Relaxed structures from a DFT study of gaseous SnMe2Br2; name: dibromodimethyltin

They can include metastable forms and fragments. An ion may have rearranged or come apart. Learned potentials proposed many of the starting structures.

The neutral form of SnMe2Br2 (2 Br, 2 C, 6 H and 1 Sn atoms, singlet), relaxed in ωB97X-D3(BJ):
11
pbc="F F F"
Sn 0.074 0.586 0.079
C 1.261 -0.45 -1.331
H 1.931 0.263 -1.809
H 0.62 -0.909 -2.084
H 1.847 -1.218 -0.826
C -1.374 -0.458 1.21
H -0.888 -1.224 1.814
H -1.881 0.252 1.862
H -2.101 -0.921 0.541
Br -1.089 2.392 -1.124
Br 1.6 1.686 1.669

The cation of SnMe2Br2 (2 Br, 2 C, 6 H and 1 Sn atoms, charge +1, doublet), relaxed in ωB97X-D3(BJ):
11
pbc="F F F"
Sn 0.022 0.284 0.023
C 1.36 -0.525 -1.373
H 1.976 0.286 -1.759
H 0.793 -0.989 -2.18
H 1.979 -1.274 -0.878
C -1.441 -0.526 1.287
H -0.979 -1.275 1.931
H -1.86 0.284 1.882
H -2.217 -0.99 0.677
Br -0.803 2.524 -0.845
Br 1.17 2.201 1.234

The anion of SnMe2Br2 (2 Br, 2 C, 6 H and 1 Sn atoms, charge -1, doublet), relaxed in ωB97X-D3(BJ):
11
pbc="F F F"
Sn 0.123 0.974 0.127
C 1.201 -0.312 -1.232
H 1.96 0.256 -1.772
H 0.493 -0.738 -1.946
H 1.687 -1.101 -0.654
C -1.281 -0.308 1.151
H -0.722 -1.072 1.696
H -1.881 0.27 1.856
H -1.938 -0.767 0.411
Br -1.656 1.885 -1.714
Br 2.014 0.911 2.078
